Relaxed structures from a DFT study of a Si vacancy near the interface of SiO2 on the polar faces of 4H-SiC

They can include metastable forms and reference structures, such as a clean host or a free molecule. Learned potentials proposed many of the starting structures, and made any amorphous part.

A periodic cell (C91H8O63Si119, net moment 2 μB), relaxed in r2SCAN:
281
Lattice="11.0972 0 0 -0.4268 11.089 0 -0.8096 0.6209 25.9901" pbc="T T T"
C 4.056 4.631 0.495
C 4.927 1.632 0.639
C 3.168 7.62 0.619
C 7.957 1.036 0.725
C 1.882 2.377 0.75
C 0.968 5.295 0.717
C 6.155 6.857 0.689
C 8.272 9.021 0.691
C 2.314 10.554 0.747
C 10.847 0.106 0.753
C 10.01 3.045 0.775
C 7.029 3.883 0.765
C 9.179 6.06 0.804
C 0.178 8.283 0.791
C 5.3 9.811 0.77
Si 3.621 2.894 1.225
Si 2.749 5.847 1.159
Si 6.592 2.169 1.338
Si 5.735 5.123 1.281
Si 7.851 7.315 1.34
Si 4.874 8.08 1.32
Si 1.89 8.812 1.33
Si 7.03 10.316 1.258
Si 4.029 11.038 1.349
Si 1.455 0.655 1.369
Si 0.601 3.573 1.374
Si 8.734 4.311 1.38
Si -0.23 6.578 1.424
Si 9.979 9.493 1.366
Si 9.629 1.359 1.485
C 2.744 5.835 3.114
C 6.59 2.145 3.226
C 3.615 2.892 3.154
C 5.725 5.103 3.182
C 7.872 7.312 3.222
C 4.874 8.066 3.203
C 1.898 8.798 3.219
C 9.995 9.515 3.248
C 7.03 10.307 3.179
C 4.031 11.031 3.228
C 1.463 0.662 3.251
C 9.597 1.382 3.322
C 0.614 3.602 3.254
C 8.731 4.349 3.254
C -0.227 6.564 3.278
Si 3.18 1.172 3.847
Si 5.305 3.379 3.833
Si 2.335 4.118 3.813
Si 7.433 5.588 3.843
Si 4.443 6.332 3.806
Si 1.491 7.064 3.84
Si 6.589 8.566 3.82
Si 3.6 9.302 3.847
Si 6.167 0.423 3.851
Si 0.205 1.889 3.914
Si 8.293 2.626 3.884
Si 10.44 4.837 3.884
Si 9.578 7.798 3.878
Si 0.613 10.02 3.87
Si 8.722 10.745 3.889
C 6.165 0.411 5.747
C 5.308 3.373 5.737
C 2.337 4.115 5.728
C 7.436 5.59 5.736
C 4.447 6.333 5.707
C 1.487 7.065 5.738
C 6.588 8.561 5.716
C 3.6 9.299 5.738
C 3.179 1.165 5.752
C 0.194 1.89 5.791
C 8.291 2.625 5.767
C 10.436 4.842 5.765
C 9.58 7.801 5.761
C 0.616 10.023 5.766
C 8.72 10.749 5.773
Si 5.722 5.105 6.349
Si 4.879 8.06 6.332
Si 1.477 0.661 6.399
Si 9.572 1.389 6.387
Si 6.58 2.132 6.378
Si 3.608 2.884 6.383
Si 0.633 3.622 6.38
Si 8.72 4.355 6.371
Si 2.758 5.835 6.37
Si -0.224 6.571 6.367
Si 7.859 7.323 6.351
Si 1.903 8.791 6.376
Si 10.006 9.525 6.395
Si 7.011 10.271 6.387
Si 4.032 11.016 6.38
C 5.717 5.111 8.235
C -0.223 6.576 8.246
C 7.854 7.333 8.227
C 4.881 8.057 8.206
C 1.475 0.663 8.291
C 9.567 1.386 8.264
C 6.574 2.124 8.267
C 3.61 2.874 8.287
C 0.637 3.624 8.261
C 8.719 4.356 8.25
C 2.755 5.834 8.27
C 1.906 8.79 8.267
C 10.01 9.529 8.282
C 7.009 10.272 8.282
C 4.031 11.006 8.28
Si 6.977 3.863 8.845
Si 9.145 6.115 8.83
Si 7.86 0.908 8.924
Si 4.878 1.632 8.944
Si 1.904 2.395 8.926
Si 10.028 3.105 8.856
Si 4.028 4.599 8.916
Si 1.049 5.346 8.908
Si 6.146 6.843 8.857
Si 3.203 7.562 8.882
Si 0.202 8.293 8.898
Si 8.294 9.042 8.903
Si 5.302 9.752 8.896
Si 2.328 10.513 8.913
Si -0.669 11.262 8.91
C 10.033 3.1 10.721
C 6.947 3.89 10.702
C 9.109 6.137 10.683
C 7.837 0.894 10.843
C 1.901 2.404 10.833
C 4.03 4.587 10.825
C 1.062 5.368 10.818
C 6.015 6.976 10.777
C 3.39 7.611 10.809
C 0.232 8.282 10.79
C 8.31 9.046 10.802
C 5.262 9.556 10.827
C 2.322 10.512 10.803
C -0.671 11.273 10.802
C 4.88 1.587 10.878
Si 8.706 4.365 11.115
C 4.892 8.04 11.073
Si 1.472 0.668 11.414
Si 5.721 5.172 11.403
Si -0.276 6.565 11.397
Si 7.815 7.34 11.408
Si 1.961 8.782 11.421
Si 10.034 9.538 11.4
Si 9.569 1.414 11.463
Si 6.582 2.172 11.463
Si 3.601 2.87 11.506
Si 0.605 3.63 11.462
Si 2.81 5.867 11.456
Si 6.987 10.209 11.465
Si 4.028 10.893 11.489
C 8.714 4.343 12.839
C 1.486 0.666 13.271
C 5.773 5.213 13.291
C -0.304 6.522 13.296
C 7.907 7.285 13.314
C 1.866 8.765 13.297
C 10.025 9.559 13.266
C 9.58 1.454 13.44
C 6.591 2.206 13.395
C 0.563 3.628 13.417
C 2.781 5.87 13.354
C 7.017 10.26 13.366
C 4.042 10.865 13.414
C 3.588 2.898 13.466
Si 7.623 5.459 13.816
Si 8.339 2.884 13.897
Si 10.18 4.789 13.86
Si 1.394 7.044 13.891
Si 9.61 7.823 13.859
Si 0.626 10.036 13.891
Si 8.741 10.775 13.941
Si 6.16 0.418 13.977
Si 3.182 1.094 13.97
Si 0.232 1.871 14.001
Si 5.321 3.485 13.966
Si 2.258 4.195 14.042
Si 4.499 6.531 13.981
Si 6.709 8.511 14.119
Si 3.537 9.045 14.105
C 8.708 4.414 15.163
H 1.259 7.114 15.341
O 9.627 7.967 15.493
O 0.674 10.203 15.539
O 6.052 0.458 15.59
O 2.976 0.996 15.602
O 5.493 3.702 15.594
O 4.757 6.253 15.601
O 8.808 10.546 15.579
O 0.45 1.656 15.662
O 2.011 4.482 15.662
O 7.115 8.578 15.735
O 3.278 8.96 15.736
Si 1.544 0.532 16.23
H 8.693 4.455 16.249
Si 8.621 9.043 16.191
Si 5.172 4.983 16.534
H 10.408 1.765 17.096
Si 2.388 5.126 17.111
O 2.406 6.743 17.14
Si 6.218 0.772 17.151
Si 3.057 8.23 17.184
O 7.453 1.799 17.318
O 3.88 4.601 17.433
O 4.886 1.493 17.745
O 6.273 5.324 17.663
O 4.531 8.177 17.837
O 8.906 9.001 17.756
O 1.236 11.493 17.832
O 6.065 10.428 17.866
O 10.021 1.546 17.956
O 2.063 9.08 18.137
O 1.485 4.548 18.323
Si 8.611 2.17 18.386
O 8.726 3.793 18.516
Si 5.595 9.082 18.639
O 8.982 6.503 18.704
Si 8.444 8.016 18.953
O 6.83 8.107 19.002
Si 1.479 10.338 18.973
Si 4.571 2.237 19.154
O 3.005 2.606 19.302
Si 5.893 5.067 19.26
O 5.498 3.511 19.421
Si 8.718 5.097 19.481
Si 1.88 3.698 19.661
H 4.847 5.962 19.747
O 0.067 10.064 19.696
O 8.165 1.466 19.778
O 4.893 9.566 20.001
O 7.244 5.26 20.133
O 0.532 2.987 20.214
O 2.529 10.688 20.177
O 5 1.174 20.286
O 9.061 8.595 20.318
O 9.818 4.881 20.638
Si 4.083 10.779 20.674
O 2.425 4.671 20.869
Si -1.005 9.717 20.853
Si 8.663 1.188 21.285
Si -0.513 3.613 21.299
O 9.243 11.005 21.337
O 9.513 2.499 21.734
O 1.046 6.719 21.75
O -0.227 9.051 22.109
O 7.345 0.957 22.216
Si 1.648 5.268 22.169
O 4.521 10.687 22.231
O 0.411 4.236 22.5
Si 0.19 7.647 22.764
Si 5.625 11.537 23.074
O 9.96 6.8 23.198
O 2.534 5.532 23.498
O 5.224 1.581 23.843
O 8.83 4.457 24.09
O 1.137 7.907 24.058
O 4.086 3.7 24.211
O 9.767 2.03 24.311
O 5.082 5.984 24.304
O 3.934 8.176 24.261
O 6.674 8.245 24.268
O 2.384 10.109 24.325
O 8.708 10.371 24.325
O 6.163 10.656 24.304
O -0.003 11.234 24.324
O 2.619 1.576 24.357
Si 9.587 5.875 24.463
Si 3.674 5.18 24.598
Si 4.066 2.207 24.747
Si 5.32 7.509 24.811
Si 2.44 8.555 24.762
Si 7.315 9.668 24.828
Si 1.496 11.313 24.894
Si 9.631 11.622 24.879
Si 8.798 3.119 25.037
O 7.447 2.136 25.318
O -0.098 5.657 25.277
O 8.543 6.759 25.345
H 0.99 3.009 25.644
H 6.253 4.49 25.661
H -0.653 8.856 25.686
H 4.458 10.444 25.667

A periodic cell (C91H8O63Si119, charge -1, net moment 3 μB), relaxed in r2SCAN:
281
Lattice="11.0972 0 0 -0.4268 11.089 0 -0.8096 0.6209 25.9901" pbc="T T T"
C 4.057 4.634 0.495
C 4.928 1.634 0.64
C 3.168 7.623 0.619
C 7.959 1.039 0.727
C 0.969 5.298 0.719
C 6.156 6.86 0.689
C 8.273 9.025 0.691
C 2.315 10.558 0.749
C 10.848 0.109 0.754
C 1.883 2.38 0.751
C 10.012 3.049 0.776
C 7.031 3.887 0.766
C 9.181 6.063 0.804
C 0.179 8.286 0.791
C 5.301 9.815 0.77
Si 3.622 2.897 1.228
Si 2.75 5.85 1.163
Si 6.594 2.173 1.341
Si 5.736 5.127 1.284
Si 7.852 7.318 1.343
Si 4.875 8.083 1.323
Si 1.892 8.815 1.334
Si 7.031 10.319 1.262
Si 1.456 0.659 1.373
Si 0.603 3.576 1.378
Si 8.735 4.314 1.383
Si -0.228 6.582 1.427
Si 9.98 9.496 1.369
Si 4.031 11.041 1.353
Si 9.63 1.362 1.488
C 2.747 5.839 3.114
C 6.593 2.148 3.226
C 3.617 2.896 3.154
C 5.727 5.107 3.182
C 7.875 7.315 3.221
C 4.876 8.069 3.203
C 1.901 8.802 3.219
C 9.997 9.518 3.249
C 7.033 10.31 3.179
C 4.033 11.035 3.229
C 1.466 0.666 3.251
C 9.6 1.385 3.322
C 0.616 3.606 3.254
C 8.734 4.353 3.253
C -0.224 6.568 3.278
Si 5.308 3.383 3.837
Si 2.338 4.122 3.818
Si 7.436 5.591 3.848
Si 4.446 6.336 3.811
Si 1.494 7.069 3.846
Si 6.592 8.569 3.825
Si 6.169 0.426 3.856
Si 3.182 1.176 3.852
Si 0.208 1.892 3.918
Si 8.296 2.629 3.887
Si 10.443 4.841 3.889
Si 9.58 7.801 3.883
Si 3.603 9.305 3.853
Si 0.616 10.023 3.875
Si 8.725 10.748 3.894
C 6.169 0.415 5.746
C 5.311 3.377 5.735
C 2.341 4.12 5.727
C 7.44 5.593 5.736
C 4.45 6.337 5.707
C 1.49 7.069 5.739
C 6.591 8.564 5.716
C 3.604 9.302 5.739
C 3.182 1.169 5.751
C 0.198 1.894 5.791
C 8.295 2.629 5.765
C 10.441 4.847 5.764
C 9.583 7.805 5.762
C 0.619 10.027 5.766
C 8.724 10.752 5.773
Si 4.883 8.064 6.341
Si 1.48 0.665 6.405
Si 9.575 1.392 6.393
Si 6.585 2.136 6.381
Si 3.612 2.889 6.388
Si 0.637 3.626 6.386
Si 8.725 4.36 6.376
Si 5.726 5.109 6.356
Si 2.762 5.84 6.378
Si -0.22 6.576 6.376
Si 7.862 7.326 6.359
Si 1.907 8.795 6.384
Si 10.01 9.528 6.403
Si 7.014 10.274 6.394
Si 4.035 11.021 6.386
C 8.727 4.36 8.247
C 5.722 5.114 8.234
C -0.218 6.582 8.248
C 7.858 7.335 8.23
C 4.886 8.061 8.209
C 1.478 0.668 8.29
C 9.571 1.389 8.262
C 6.58 2.128 8.26
C 3.614 2.88 8.284
C 0.642 3.629 8.26
C 2.76 5.839 8.271
C 1.911 8.795 8.268
C 10.014 9.531 8.284
C 7.013 10.274 8.281
C 4.035 11.013 8.278
Si 6.986 3.866 8.847
Si 9.151 6.119 8.839
Si 7.864 0.91 8.929
Si 4.885 1.64 8.946
Si 1.909 2.4 8.932
Si 10.034 3.108 8.861
Si 4.034 4.605 8.923
Si 1.054 5.352 8.919
Si 6.149 6.845 8.871
Si 3.208 7.568 8.895
Si 0.209 8.298 8.911
Si 8.297 9.044 8.914
Si 5.304 9.759 8.905
Si 2.332 10.519 8.921
Si -0.665 11.265 8.917
C 10.042 3.099 10.718
C 6.962 3.888 10.695
C 9.118 6.141 10.687
C 7.841 0.893 10.837
C 1.907 2.408 10.832
C 4.038 4.593 10.823
C 1.07 5.373 10.821
C 6.016 6.977 10.785
C 3.396 7.62 10.813
C 0.243 8.288 10.797
C 8.311 9.045 10.804
C 5.26 9.567 10.825
C 2.325 10.523 10.802
C -0.669 11.274 10.802
C 4.889 1.602 10.865
Si 8.718 4.367 11.116
C 4.895 8.053 11.07
Si 1.473 0.673 11.421
Si 5.732 5.158 11.416
Si -0.266 6.571 11.413
Si 7.815 7.339 11.428
Si 1.976 8.795 11.445
Si 10.036 9.537 11.411
Si 9.57 1.412 11.469
Si 6.592 2.17 11.466
Si 3.607 2.879 11.511
Si 0.612 3.634 11.47
Si 2.823 5.875 11.474
Si 6.986 10.209 11.475
Si 4.024 10.922 11.498
C 8.739 4.338 12.837
C 1.477 0.674 13.273
C 5.81 5.12 13.288
C -0.287 6.535 13.308
C 7.883 7.282 13.32
C 1.909 8.793 13.312
C 10.024 9.554 13.271
C 9.578 1.443 13.438
C 6.61 2.183 13.392
C 0.57 3.626 13.42
C 2.803 5.873 13.355
C 6.997 10.24 13.358
C 4.018 10.962 13.397
C 3.587 2.919 13.461
Si 7.632 5.446 13.804
Si 8.35 2.878 13.889
Si 10.197 4.793 13.861
Si 1.438 7.069 13.892
Si 9.588 7.817 13.857
Si 0.637 10.033 13.891
Si 8.715 10.755 13.929
Si 6.157 0.413 13.963
Si 3.173 1.132 13.955
Si 0.225 1.871 14
Si 5.34 3.447 13.961
Si 2.27 4.214 14.031
Si 4.612 6.496 13.958
Si 6.542 8.471 14.116
Si 3.638 9.131 14.134
C 8.719 4.405 15.157
H 1.28 7.124 15.342
O 9.586 7.957 15.493
O 0.663 10.211 15.541
O 6.047 0.456 15.585
O 2.965 1.027 15.593
O 5.5 3.641 15.6
O 4.768 6.19 15.605
O 8.76 10.529 15.57
O 0.434 1.657 15.667
O 2.016 4.478 15.66
O 7.048 8.552 15.727
O 3.229 9.003 15.762
Si 1.543 0.538 16.219
H 8.7 4.446 16.243
Si 8.55 9.021 16.163
Si 5.177 4.928 16.528
Si 6.207 0.767 17.14
H 10.398 1.736 17.08
Si 2.403 5.118 17.102
O 2.419 6.733 17.149
Si 3.041 8.235 17.177
O 7.441 1.797 17.325
O 3.884 4.563 17.442
O 4.88 1.489 17.75
O 6.278 5.27 17.666
O 8.855 8.993 17.734
O 4.515 8.176 17.84
O 1.247 11.487 17.826
O 6.052 10.43 17.876
O 10.016 1.542 17.95
O 2.044 9.052 18.168
O 1.491 4.545 18.32
Si 8.607 2.163 18.379
O 8.727 3.784 18.528
Si 5.58 9.076 18.635
O 8.965 6.5 18.708
Si 8.421 8.015 18.938
O 6.809 8.098 19.017
Si 1.473 10.332 18.966
Si 4.561 2.227 19.158
O 2.993 2.59 19.317
Si 5.882 5.049 19.257
O 5.482 3.498 19.456
Si 8.703 5.094 19.482
Si 1.876 3.695 19.653
H 4.841 5.955 19.734
O 0.055 10.082 19.693
O 8.167 1.461 19.777
O 4.883 9.555 20.007
O 7.231 5.248 20.139
O 0.522 2.994 20.211
O 2.517 10.681 20.184
O 4.991 1.162 20.291
O 9.053 8.598 20.3
O 9.803 4.884 20.645
Si 4.072 10.768 20.672
Si 10.082 9.717 20.84
O 2.42 4.664 20.871
Si 8.659 1.186 21.282
Si -0.523 3.615 21.295
O 9.232 10.999 21.347
O 9.51 2.496 21.737
O 1.047 6.716 21.75
O -0.235 9.046 22.097
O 7.339 0.959 22.216
Si 1.644 5.263 22.167
O 4.514 10.68 22.233
O 0.403 4.236 22.499
Si 0.188 7.649 22.758
Si 5.619 11.534 23.069
O 9.961 6.802 23.199
O 2.53 5.526 23.499
O 5.221 1.578 23.843
O 8.831 4.46 24.093
O 1.136 7.915 24.051
O 4.091 3.702 24.214
O 9.769 2.033 24.314
O 5.079 5.988 24.303
O 3.932 8.179 24.262
O 6.673 8.248 24.27
O 2.384 10.114 24.327
O 8.708 10.375 24.328
O 6.162 10.657 24.302
O -0.002 11.236 24.326
O 2.618 1.581 24.36
Si 9.588 5.877 24.464
Si 3.672 5.181 24.599
Si 4.067 2.208 24.749
Si 5.319 7.512 24.813
Si 2.438 8.559 24.762
Si 7.314 9.672 24.829
Si 1.497 11.317 24.898
Si 9.631 11.625 24.881
Si 8.799 3.122 25.04
O 7.448 2.14 25.318
O -0.096 5.662 25.278
O 8.544 6.762 25.345
H 0.991 3.012 25.646
H 6.255 4.494 25.661
H -0.651 8.86 25.686
H 4.46 10.448 25.668

A periodic cell (C91H8O63Si119, charge -4), relaxed in r2SCAN:
281
Lattice="11.0972 0 0 -0.4268 11.089 0 -0.8096 0.6209 25.9901" pbc="T T T"
C 4.059 4.634 0.493
C 4.932 1.633 0.632
C 3.168 7.624 0.616
C 10.848 0.11 0.749
C 7.959 1.041 0.723
C 1.883 2.381 0.744
C 0.97 5.299 0.718
C 6.156 6.861 0.686
C 8.272 9.026 0.687
C 2.315 10.559 0.745
C 10.013 3.052 0.769
C 7.032 3.888 0.763
C 9.18 6.065 0.803
C 0.18 8.287 0.785
C 5.302 9.815 0.765
Si 3.623 2.896 1.236
Si 2.751 5.851 1.177
Si 6.597 2.174 1.349
Si 5.739 5.127 1.297
Si 4.876 8.085 1.334
Si 1.891 8.816 1.344
Si 7.03 10.32 1.274
Si 1.457 0.661 1.379
Si 0.605 3.578 1.385
Si 8.735 4.317 1.392
Si -0.227 6.583 1.433
Si 7.852 7.319 1.353
Si 9.981 9.497 1.376
Si 4.034 11.04 1.362
Si 9.629 1.365 1.493
C 3.62 2.897 3.144
C 2.75 5.841 3.11
C 1.466 0.668 3.242
C 6.594 2.149 3.22
C 0.616 3.608 3.248
C 5.728 5.109 3.18
C 7.876 7.317 3.218
C 4.878 8.07 3.199
C 1.903 8.804 3.215
C 9.998 9.52 3.24
C 7.034 10.311 3.176
C 4.034 11.035 3.224
C 9.601 1.388 3.315
C 8.736 4.353 3.251
C -0.223 6.57 3.272
Si 5.309 3.383 3.849
Si 2.34 4.122 3.827
Si 4.449 6.34 3.831
Si 6.59 8.568 3.845
Si 6.17 0.427 3.869
Si 3.183 1.177 3.861
Si 0.208 1.895 3.927
Si 8.296 2.631 3.9
Si 10.444 4.844 3.901
Si 7.438 5.593 3.863
Si 1.496 7.071 3.858
Si 9.583 7.804 3.894
Si 3.607 9.304 3.872
Si 0.617 10.026 3.884
Si 8.726 10.75 3.903
C 6.17 0.413 5.741
C 3.181 1.173 5.741
C 5.313 3.373 5.727
C 2.343 4.121 5.715
C 7.443 5.595 5.733
C 4.456 6.34 5.708
C 1.496 7.072 5.732
C 6.592 8.563 5.717
C 3.609 9.3 5.74
C 0.198 1.898 5.784
C 8.295 2.631 5.764
C 10.443 4.851 5.763
C 9.59 7.808 5.755
C 0.619 10.032 5.755
C 8.727 10.755 5.763
Si 1.482 0.668 6.415
Si 9.576 1.393 6.404
Si 6.582 2.131 6.4
Si 3.613 2.89 6.401
Si 0.641 3.63 6.397
Si 8.725 4.364 6.394
Si 5.726 5.108 6.376
Si 2.769 5.841 6.395
Si -0.211 6.582 6.393
Si 7.867 7.331 6.38
Si 4.887 8.064 6.406
Si 1.911 8.802 6.402
Si 10.012 9.532 6.416
Si 7.017 10.27 6.412
Si 4.033 11.02 6.406
C 5.723 5.102 8.22
C -0.204 6.587 8.248
C 7.872 7.34 8.218
C 1.476 0.675 8.284
C 9.573 1.394 8.258
C 6.581 2.12 8.263
C 3.615 2.883 8.28
C 0.644 3.634 8.255
C 8.728 4.364 8.25
C 2.768 5.834 8.252
C 4.892 8.06 8.254
C 1.908 8.81 8.252
C 10.015 9.538 8.279
C 7.022 10.273 8.264
C 4.025 11.019 8.262
Si 7.864 0.896 8.947
Si 1.912 2.405 8.934
Si 10.037 3.113 8.866
Si 6.981 3.863 8.866
Si 4.04 4.62 8.926
Si 1.074 5.36 8.937
Si 9.16 6.131 8.857
Si 6.17 6.827 8.95
Si 0.217 8.309 8.928
Si 8.286 9.043 8.918
Si 2.34 10.517 8.923
Si -0.664 11.268 8.92
Si 4.88 1.633 8.966
Si 3.191 7.569 8.969
Si 5.308 9.78 8.985
C 10.051 3.102 10.715
C 6.986 3.813 10.704
C 9.201 6.129 10.693
C 6.301 6.701 10.71
C 3.012 7.528 10.73
C 5.347 9.97 10.747
C 7.909 0.917 10.842
C 1.905 2.413 10.829
C 4.042 4.624 10.817
C 1.059 5.319 10.83
C 0.17 8.325 10.804
C 8.285 9.048 10.799
C 2.323 10.532 10.799
C -0.665 11.283 10.8
C 4.856 1.677 10.878
Si 8.723 4.371 11.105
Si 1.483 0.671 11.407
Si 9.589 1.435 11.448
Si 6.608 2.141 11.439
Si 5.785 5.143 11.381
Si 2.796 5.909 11.43
Si -0.231 6.567 11.393
Si 7.831 7.294 11.387
Si 1.938 8.773 11.403
Si 9.988 9.543 11.393
Si 6.962 10.248 11.436
Si 3.607 2.931 11.487
Si 0.603 3.628 11.453
Si 4.053 10.961 11.459
C 8.742 4.35 12.832
C 1.479 0.683 13.274
C 5.818 5.092 13.297
C -0.27 6.542 13.305
C 7.902 7.283 13.32
C 1.889 8.803 13.303
C 10.012 9.57 13.265
C 9.594 1.464 13.431
C 6.624 2.172 13.379
C 0.573 3.633 13.418
C 2.794 5.872 13.353
C 7.024 10.281 13.357
C 4.019 10.989 13.407
C 3.584 2.932 13.457
Si 10.202 4.806 13.846
Si 7.63 5.458 13.796
Si 9.6 7.819 13.842
C 4.928 8.079 13.775
Si 6.166 0.418 13.945
Si 3.179 1.151 13.944
Si 8.356 2.884 13.87
Si 5.356 3.415 13.941
Si 4.564 6.358 13.945
Si 1.446 7.081 13.886
Si 0.625 10.036 13.871
Si 8.725 10.788 13.92
Si 0.229 1.884 13.987
Si 2.267 4.22 14.016
Si 6.62 8.525 14.025
Si 3.588 9.203 14.065
C 8.73 4.404 15.151
H 1.287 7.125 15.341
O 9.628 7.981 15.49
O 0.638 10.226 15.534
O 6.056 0.464 15.587
O 2.959 1.052 15.596
O 5.512 3.511 15.61
O 4.68 6.002 15.603
O 8.799 10.571 15.576
O 0.426 1.671 15.675
O 2.02 4.463 15.669
O 7.091 8.598 15.678
O 3.15 9.073 15.737
Si 8.581 9.051 16.125
Si 1.538 0.545 16.193
H 8.719 4.44 16.238
Si 5.159 4.79 16.521
H 10.392 1.71 17.034
Si 6.202 0.799 17.123
Si 2.431 5.109 17.087
Si 3.034 8.256 17.11
O 2.473 6.721 17.165
O 7.429 1.834 17.338
O 3.875 4.465 17.483
O 6.265 5.173 17.66
O 8.866 9.01 17.716
O 4.879 1.52 17.762
O 4.52 8.222 17.771
O 1.25 11.476 17.814
O 10.023 1.567 17.925
O 6.056 10.48 17.903
O 2.043 9.022 18.173
O 1.5 4.567 18.326
Si 8.616 2.176 18.363
O 8.74 3.792 18.559
Si 5.574 9.097 18.589
O 8.954 6.513 18.716
Si 8.412 8.038 18.904
Si 1.474 10.316 18.936
O 6.8 8.113 18.983
Si 4.538 2.229 19.171
Si 5.855 5.033 19.243
O 2.964 2.569 19.353
O 5.439 3.5 19.542
Si 8.682 5.112 19.488
Si 1.866 3.706 19.646
H 4.83 5.973 19.689
O 0.056 10.077 19.685
O 8.188 1.462 19.766
O 4.874 9.536 19.983
O 7.203 5.26 20.13
O 0.496 3.027 20.204
O 2.508 10.663 20.176
O 4.975 1.148 20.291
O 9.029 8.618 20.282
O 9.768 4.912 20.674
Si 4.066 10.746 20.652
Si 10.077 9.718 20.822
O 2.415 4.658 20.882
Si 8.662 1.189 21.272
Si -0.544 3.637 21.295
O 9.243 11.008 21.347
O 9.5 2.505 21.737
O 1.045 6.713 21.753
O -0.249 9.037 22.082
O 7.335 0.956 22.197
Si 1.641 5.259 22.173
O 4.521 10.657 22.215
O 0.391 4.242 22.502
Si 0.184 7.649 22.757
Si 5.614 11.528 23.052
O 9.957 6.803 23.199
O 2.526 5.518 23.505
O 5.207 1.573 23.816
O 1.138 7.924 24.041
O 8.837 4.457 24.083
O 4.096 3.702 24.208
O 9.767 2.032 24.309
O 5.072 5.994 24.293
O 3.929 8.181 24.257
O 6.665 8.255 24.264
O 2.379 10.116 24.322
O 8.705 10.379 24.322
O 6.165 10.662 24.285
O -0.003 11.24 24.32
O 2.619 1.581 24.353
Si 9.587 5.876 24.468
Si 3.673 5.178 24.61
Si 4.069 2.207 24.75
Si 5.314 7.514 24.82
Si 2.437 8.563 24.77
Si 7.31 9.677 24.834
Si 1.496 11.319 24.904
Si 9.631 11.626 24.887
Si 8.8 3.123 25.043
O 7.444 2.146 25.306
O -0.094 5.673 25.271
O 8.533 6.755 25.337
H 0.99 3.016 25.64
H 6.257 4.496 25.659
H -0.65 8.861 25.681
H 4.461 10.448 25.664
